Relaxed crystal structures

K2GeAs2 (Ibam), relaxed in rev-vdW-DF2:
{"group": "Ibam", "cell": {"a": 6.962, "b": 13.337, "c": 6.596}, "sites": [["K", "8j", 0.1648, 0.3583, 0], ["Ge", "4a", 0, 0, 0.25], ["As", "8j", 0.1729, 0.1058, 0]]}

Cs2GeAs2 (Ibam), relaxed in rev-vdW-DF2:
{"group": "Ibam", "cell": {"a": 7.582, "b": 14.523, "c": 6.655}, "sites": [["Cs", "8j", 0.166, 0.3555, 0], ["Ge", "4a", 0, 0, 0.25], ["As", "8j", 0.1617, 0.0957, 0]]}

Cs3Na2GeAs3 (C2/m), relaxed in rev-vdW-DF2:
{"group": "C2/m", "cell": {"a": 6.993, "b": 20.617, "c": 8.086, "beta": 88.78}, "sites": [["Cs", "4i", 0.7419, 0, 0.362], ["Cs", "8j", 0.2563, 0.1647, 0.3458], ["Na", "4g", 0, 0.2555, 0], ["Na", "4g", 0, 0.4207, 0], ["Ge", "4g", 0, 0.0873, 0], ["As", "4i", 0.1883, 0, 0.1584], ["As", "8j", 0.7829, 0.1556, 0.1812]]}

Cs3Li2GeAs3 (C2/m), relaxed in rev-vdW-DF2:
{"group": "C2/m", "cell": {"a": 6.531, "b": 19.473, "c": 8.284, "beta": 89.53}, "sites": [["Cs", "4i", 0.7369, 0, 0.3527], ["Cs", "8j", 0.2599, 0.1677, 0.3416], ["Li", "4g", 0, 0.2534, 0], ["Li", "4g", 0, 0.418, 0], ["Ge", "4g", 0, 0.0895, 0], ["As", "4i", 0.2122, 0, 0.1551], ["As", "8j", 0.7664, 0.1616, 0.1652]]}

Cs3Li2GeAsP2 (C2/m), relaxed in rev-vdW-DF2:
{"group": "C2/m", "cell": {"a": 6.377, "b": 19.048, "c": 8.246, "beta": 89.53}, "sites": [["Cs", "4i", 0.7339, 0, 0.3502], ["Cs", "8j", 0.2614, 0.1695, 0.341], ["Li", "4g", 0, 0.2537, 0], ["Li", "4g", 0, 0.4158, 0], ["Ge", "4g", 0, 0.092, 0], ["As", "4i", 0.2145, 0, 0.1571], ["P", "8j", 0.7698, 0.1616, 0.1581]]}

Cs3Li2GeAsP2 (P-1), relaxed in rev-vdW-DF2:
{"group": "P-1", "cell": {"a": 6.394, "b": 10.008, "c": 8.25, "alpha": 89.77, "beta": 89.55, "gamma": 71.82}, "sites": [["Cs", "2i", 0.7399, -0.0049, 0.3539], ["Cs", "2i", 0.092, 0.3378, 0.3432], ["Cs", "2i", 0.4276, 0.6681, 0.3379], ["Li", "2i", 0.7537, 0.5077, 0.0003], ["Li", "2i", 0.5854, 0.8392, 0], ["Ge", "2i", 0.9164, 0.1754, -0.0001], ["As", "2i", 0.605, 0.3218, 0.1668], ["P", "2i", 0.2085, -0.0009, 0.1479], ["P", "2i", 0.9299, 0.6797, 0.1564]]}

Cs3Li2GeAsP2 (Cm), relaxed in rev-vdW-DF2:
{"group": "Cm", "cell": {"a": 6.385, "b": 19.02, "c": 8.247, "beta": 89.51}, "sites": [["Cs", "2a", 0.738, 0, 0.357], ["Cs", "2a", 0.2626, 0, 0.6485], ["Cs", "4b", 0.2559, 0.1666, 0.3466], ["Cs", "4b", 0.7339, 0.1683, 0.6651], ["Li", "4b", -0.0063, 0.2539, -0.001], ["Li", "4b", -0.0071, 0.4197, 0.0001], ["Ge", "4b", 0.0016, 0.0877, -0.0004], ["P", "2a", 0.2081, 0, 0.1484], ["P", "2a", 0.7918, 0, 0.8523], ["As", "4b", 0.7614, 0.1614, 0.165], ["P", "4b", 0.2261, 0.1597, 0.8421]]}

Cs3Li2GeAsP2 (C222), relaxed in rev-vdW-DF2:
{"group": "C222", "cell": {"a": 6.264, "b": 18.768, "c": 8.449}, "sites": [["Cs", "4k", 0.25, 0.25, 0.6428], ["Cs", "8l", 0.2646, 0.0769, 0.3357], ["Li", "2a", 0, 0, 0], ["Li", "2b", 0, 0.5, 0], ["Li", "4g", 0, 0.3366, 0], ["Ge", "4g", 0, 0.1651, 0], ["As", "4k", 0.25, 0.25, 0.1687], ["P", "8l", 0.7758, 0.0918, 0.157]]}

Cs3Li2GeAsP2 (Cmcm), relaxed in rev-vdW-DF2:
{"group": "Cmcm", "cell": {"a": 12.84, "b": 7.476, "c": 11.261}, "sites": [["Cs", "4a", 0, 0, 0], ["Cs", "8e", 0.3226, 0, 0], ["Li", "8g", 0.3292, 0.3399, 0.25], ["Ge", "4c", 0, 0.3303, 0.25], ["As", "4c", 0, 0.6516, 0.25], ["P", "8g", 0.1553, 0.1796, 0.25]]}
